Relaxed surfaces of Cu5AsLi2Cl (P4/nmm)

Miller indices refer to the conventional cell with roughly a = 3.7 Å, c = 18.6 Å. A slab's termination, or an adsorbate's site, needn't be the most stable one. Unless it was free, the lattice is the bulk crystal's, which may come from another functional.

A (001) slab (2 As, 2 Cl, 10 Cu and 4 Li atoms), relaxed in r2SCAN:
18
Lattice="3.7211 0 0 0 3.7211 0 0 0 29.9205" pbc="T T F"
Cl 2.791 2.791 7
Li 0.93 0.93 7.257
Li 2.791 2.791 9.402
As 0.93 0.93 10.029
Cu 2.791 0.93 11.574
Cu 0.93 2.791 11.574
Cu 0.93 0.93 13.266
Cu 2.791 2.791 13.311
Cu 2.791 0.93 14.96
Cu 0.93 2.791 14.96
Cu 0.93 0.93 16.609
Cu 2.791 2.791 16.654
Cu 2.791 0.93 18.346
Cu 0.93 2.791 18.346
As 2.791 2.791 19.891
Li 0.93 0.93 20.518
Li 2.791 2.791 22.663
Cl 0.93 0.93 22.921
